Relaxed structures from a DFT study of these cases:
- the reaction BuSH → SBu* + H* (by S-H scission; BuSH = butanethiol) on amorphous TiO2 with 4.1 OH per nm²
- the reaction OH* + BuSH → SBu* + H2O (BuSH = butanethiol) on amorphous TiO2 with 4.1 OH per nm²
- butanethiol adsorbed on amorphous TiO2 with 4.1 OH per nm²

They can include metastable forms and reference structures, such as a clean host or a free molecule. Learned potentials proposed many of the starting structures, and made any amorphous part.

A slab (H6O75Ti36), relaxed in r2SCAN+rVV10 with the first 47 atoms held:
117
Lattice="13 0 0 -6.5 11.2583 0 0 0 32.5" pbc="T T F"
O 7.145 3.862 6
O -3.152 5.491 6.403
O 4.19 3.112 6.476
O 3.922 0.177 6.751
Ti 8.773 4.061 6.781
O -2.293 8.465 6.923
O 9.6 2.466 7.042
Ti 5.65 3.967 7.07
Ti -2.344 6.75 7.476
Ti 3.905 1.723 7.724
O 5.365 5.664 7.66
Ti -2.189 10.043 7.885
O -0.652 6.258 7.987
Ti 9.406 1.253 8.396
O 8.118 4.448 8.43
O 4.618 8.38 8.356
O 4.009 11.092 8.418
O 5.609 2.754 8.466
O 7.615 0.843 8.588
O 2.293 1.978 8.579
O -0.467 9.516 8.633
O -3.709 9.711 8.83
Ti 5.281 6.845 9.042
O 4.681 0.531 9.054
O -3.212 6.684 9.059
O 7.301 7.459 9.077
O 1.489 4.777 9.332
O 6.505 10.214 9.358
Ti 4.756 9.804 9.48
Ti 6.247 1.338 9.596
Ti 8.244 5.801 9.605
Ti 0.101 5.889 9.558
Ti -5.105 9.102 9.731
O 9.809 2.031 9.945
O 3.756 6.204 9.909
Ti 1.299 1.832 10.098
Ti 0.307 9.35 10.187
O 2.165 9.78 10.227
O -0.526 1.768 10.281
O 6.402 5.481 10.282
O 0.693 7.411 10.531
Ti 2.87 4.807 10.566
O -1.097 5.112 10.661
O 4.293 3.589 10.766
O 5.373 8.192 10.752
O -0.17 11.157 10.923
O 1.778 0.325 10.963
O 6.782 2.569 11.073
Ti 10.989 1.425 11.197
O 8.903 5.039 11.155
O 1.807 3.08 11.345
O -1.385 8.981 11.265
O 4.386 10.726 11.274
Ti 5.807 4.258 11.444
O -4.387 8.754 11.43
Ti -2.453 4.951 11.838
Ti 2.662 10.13 11.959
O 10.703 3.055 12.148
O 1.959 5.52 12.098
O 8.766 0.722 12.161
Ti 1.507 7.296 12.298
Ti -2.828 8.579 12.328
O 4.685 5.588 12.363
Ti 5.07 7.502 12.361
O 3.122 8.132 12.358
O 0.929 9.357 12.428
O -2.441 6.764 12.53
Ti -0.752 10.43 12.619
Ti 2.147 0.088 12.731
Ti 7.455 1.848 12.684
O -2.699 10.618 12.718
O 6.795 6.987 12.993
O 11.914 1.183 13.089
Ti 1.871 3.391 13.217
O 6.337 3.895 13.315
O 6.252 0.747 13.466
O 5.456 8.988 13.451
O 2.156 1.644 13.595
O -5.585 10.341 13.62
O -2.224 4.747 13.793
Ti -1.457 3 13.883
O 0.258 3.677 13.949
O 0.492 6.892 13.857
O -1.183 9.145 13.941
Ti 5.408 10.802 13.917
H 0.25 5.959 13.973
Ti 7.322 8.365 14.005
O 3.476 10.489 14.02
O 8.38 2.606 14.13
O -3.779 8.182 14.061
O 3.253 4.032 14.216
Ti 4.781 4.956 14.191
Ti -2.928 6.438 14.429
O 4.381 6.697 14.656
H 7.07 0.369 15.019
O 8.523 5.623 15.013
Ti 7.494 4.162 15.057
Ti -0.386 8.284 15.3
O 10.783 2.405 15.379
O 1.386 8.872 15.369
O -1.635 6.86 15.548
O 7.856 0.344 15.594
Ti 2.693 10.047 15.636
O 5.878 4.667 15.679
O 6.724 8.145 15.694
O 5.782 11.107 15.663
Ti 9.057 1.871 15.804
Ti 5.015 7.569 16.141
H 6.27 10.41 16.128
O 3.964 8.989 16.437
O 8.175 3.212 16.537
O 9.819 0.348 16.824
O -0.869 9.149 16.818
H 10.79 0.331 16.866
H -1.691 8.983 17.288
H 5.363 5.652 17.53
O 5 6.545 17.616

A slab (C4H14O74STi36), relaxed in r2SCAN+rVV10 with the first 47 atoms held:
129
Lattice="13 0 0 -6.5 11.2583 0 0 0 32.5" pbc="T T F"
O 7.145 3.862 6
O -3.152 5.491 6.403
O 4.19 3.112 6.476
O 3.922 0.177 6.751
Ti 8.773 4.061 6.781
O -2.293 8.465 6.923
O 9.6 2.466 7.042
Ti 5.65 3.967 7.07
Ti -2.344 6.75 7.476
Ti 3.905 1.723 7.724
O 5.365 5.664 7.66
Ti -2.189 10.043 7.885
O -0.652 6.258 7.987
Ti 9.406 1.253 8.396
O 8.118 4.448 8.43
O 4.618 8.38 8.356
O 4.009 11.092 8.418
O 5.609 2.754 8.466
O 7.615 0.843 8.588
O 2.293 1.978 8.579
O -0.467 9.516 8.633
O -3.709 9.711 8.83
Ti 5.281 6.845 9.042
O 4.681 0.531 9.054
O -3.212 6.684 9.059
O 7.301 7.459 9.077
O 1.489 4.777 9.332
O 6.505 10.214 9.358
Ti 4.756 9.804 9.48
Ti 6.247 1.338 9.596
Ti 8.244 5.801 9.605
Ti 0.101 5.889 9.558
Ti -5.105 9.102 9.731
O 9.809 2.031 9.945
O 3.756 6.204 9.909
Ti 1.299 1.832 10.098
Ti 0.307 9.35 10.187
O 2.165 9.78 10.227
O -0.526 1.768 10.281
O 6.402 5.481 10.282
O 0.693 7.411 10.531
Ti 2.87 4.807 10.566
O -1.097 5.112 10.661
O 4.293 3.589 10.766
O 5.373 8.192 10.752
O -0.17 11.157 10.923
O 1.778 0.325 10.963
O 6.793 2.586 11.037
Ti 10.989 1.42 11.199
O 8.915 5.042 11.152
O -1.409 8.971 11.335
O 4.381 10.727 11.267
O 1.801 3.08 11.355
Ti 5.809 4.256 11.436
O -4.47 8.728 11.442
Ti -2.442 4.936 11.844
Ti 2.659 10.132 11.957
O 8.743 0.706 12.143
O 1.981 5.551 12.091
O 10.684 3.051 12.168
Ti 1.513 7.315 12.337
O 3.138 8.136 12.301
Ti -2.921 8.54 12.299
O 0.894 9.357 12.347
O 4.701 5.587 12.363
Ti 5.068 7.5 12.357
O -2.47 6.752 12.542
Ti 7.423 1.838 12.645
Ti -0.769 10.408 12.623
Ti 2.142 0.048 12.743
O -2.724 10.485 12.821
O 6.799 6.981 13.02
O 11.912 1.17 13.076
Ti 1.892 3.347 13.227
O 6.348 3.879 13.299
O 6.147 0.8 13.386
O 5.456 8.974 13.464
O 2.223 1.605 13.592
O -5.587 10.337 13.643
H -0.136 5.853 13.722
O 0.283 6.729 13.725
O -2.095 4.777 13.804
Ti -1.453 2.955 13.889
Ti 5.325 10.788 13.942
O 0.286 3.574 13.982
Ti 7.305 8.364 14.028
O 3.474 10.498 14.021
O 8.372 2.569 14.078
O -3.771 8.168 14.061
O 3.286 4.008 14.202
Ti 4.816 4.927 14.18
O -0.902 9.368 14.238
Ti -2.903 6.435 14.453
O 4.388 6.662 14.66
O 1.682 8.494 14.655
H 6.991 0.29 14.849
O 8.601 5.538 15.037
Ti 7.526 4.092 15.057
Ti -0.128 8.111 15.166
O 10.735 2.333 15.345
O 7.791 0.199 15.399
O -1.62 6.984 15.553
Ti 2.51 9.808 15.582
Ti 9.019 1.711 15.727
O 5.913 4.635 15.67
O 6.711 8.116 15.715
O 5.739 11.076 15.689
Ti 4.999 7.536 16.138
H 6.393 10.504 16.112
O 3.837 8.878 16.427
O 8.136 3.049 16.495
H 2.414 3.913 16.548
H 1.957 6.468 16.452
O 9.722 0.223 16.75
H 10.693 0.171 16.795
H 0.271 6.151 16.914
H 0.726 3.647 16.982
C 1.276 6.366 17.307
S 0.585 9.135 17.252
C 1.717 3.87 17.387
H 5.357 5.601 17.477
O 4.953 6.474 17.594
H 2.012 3.034 18.023
C 1.252 7.651 18.12
C 1.713 5.178 18.163
H 2.255 7.912 18.46
H 2.711 5.385 18.56
H 1.039 5.099 19.023
H 0.612 7.529 18.996

A slab (C4H14O74STi36), relaxed in r2SCAN+rVV10 with the first 47 atoms held:
129
Lattice="13 0 0 -6.5 11.2583 0 0 0 32.5" pbc="T T F"
O 7.145 3.862 6
O -3.152 5.491 6.403
O 4.19 3.112 6.476
O 3.922 0.177 6.751
Ti 8.773 4.061 6.781
O -2.293 8.465 6.923
O 9.6 2.466 7.042
Ti 5.65 3.967 7.069
Ti -2.344 6.75 7.476
Ti 3.905 1.723 7.724
O 5.365 5.664 7.66
Ti -2.189 10.043 7.885
O -0.652 6.258 7.987
Ti 9.406 1.253 8.396
O 8.118 4.448 8.43
O 4.618 8.38 8.356
O 4.009 11.092 8.418
O 5.609 2.754 8.466
O 7.615 0.843 8.588
O 2.293 1.978 8.579
O -0.467 9.516 8.633
O -3.709 9.711 8.83
Ti 5.281 6.845 9.042
O 4.681 0.531 9.054
O -3.212 6.684 9.059
O 7.301 7.459 9.077
O 1.489 4.777 9.332
O 6.505 10.214 9.358
Ti 4.756 9.804 9.48
Ti 6.247 1.338 9.596
Ti 8.244 5.801 9.605
Ti 0.102 5.889 9.558
Ti -5.104 9.102 9.731
O 9.808 2.031 9.945
O 3.756 6.204 9.909
Ti 1.299 1.832 10.098
Ti 0.307 9.35 10.187
O 2.165 9.78 10.227
O -0.526 1.768 10.281
O 6.402 5.481 10.282
O 0.693 7.411 10.531
Ti 2.87 4.807 10.566
O -1.097 5.112 10.661
O 4.293 3.589 10.766
O 5.373 8.192 10.752
O -0.17 11.157 10.923
O 1.778 0.325 10.963
O 6.793 2.586 11.037
Ti 10.989 1.421 11.199
O 8.915 5.042 11.152
O -1.41 8.971 11.335
O 4.381 10.728 11.267
O 1.801 3.081 11.355
Ti 5.809 4.256 11.436
O -4.468 8.728 11.441
Ti -2.443 4.936 11.844
Ti 2.658 10.134 11.956
O 8.742 0.707 12.142
O 1.981 5.551 12.091
O 10.684 3.051 12.168
Ti 1.513 7.316 12.34
O 3.139 8.135 12.299
Ti -2.921 8.539 12.3
O 0.894 9.357 12.346
O 4.701 5.586 12.364
Ti 5.067 7.499 12.356
O -2.471 6.751 12.542
Ti 7.421 1.839 12.645
Ti -0.771 10.408 12.623
Ti 2.14 0.047 12.742
O -2.725 10.485 12.822
O 6.799 6.981 13.019
O 11.91 1.169 13.078
Ti 1.889 3.347 13.226
O 6.348 3.878 13.299
O 6.146 0.8 13.386
O 5.453 8.971 13.467
O 2.218 1.605 13.59
O -5.59 10.335 13.639
H -0.135 5.847 13.723
O 0.28 6.725 13.725
O -2.099 4.777 13.804
Ti -1.456 2.955 13.89
Ti 5.324 10.786 13.941
O 0.283 3.575 13.98
Ti 7.303 8.362 14.028
O 3.472 10.496 14.018
O 8.371 2.569 14.079
O -3.773 8.167 14.062
O 3.284 4.005 14.203
Ti 4.813 4.924 14.18
O -0.902 9.366 14.236
Ti -2.906 6.434 14.453
O 1.681 8.49 14.648
O 4.383 6.659 14.659
H 6.99 0.288 14.847
O 8.598 5.537 15.039
Ti 7.524 4.091 15.059
Ti -0.129 8.107 15.164
O 10.734 2.333 15.348
O 7.79 0.197 15.396
O -1.623 6.983 15.552
Ti 2.509 9.805 15.576
Ti 9.017 1.709 15.727
O 5.911 4.635 15.67
O 6.707 8.114 15.716
O 5.739 11.074 15.688
Ti 4.995 7.531 16.136
H 6.362 10.475 16.122
H 1.936 6.453 16.441
O 3.836 8.876 16.423
O 8.133 3.046 16.495
H 2.341 3.885 16.528
O 9.721 0.221 16.747
H 10.692 0.171 16.791
H 0.251 6.15 16.92
H 0.661 3.642 17.006
S 0.587 9.128 17.249
C 1.261 6.357 17.302
C 1.665 3.854 17.384
H 5.349 5.598 17.478
O 4.945 6.471 17.594
H 1.966 3.018 18.017
C 1.255 7.643 18.114
C 1.696 5.166 18.156
H 2.262 7.899 18.444
H 2.705 5.358 18.534
H 1.037 5.1 19.027
H 0.622 7.527 18.996
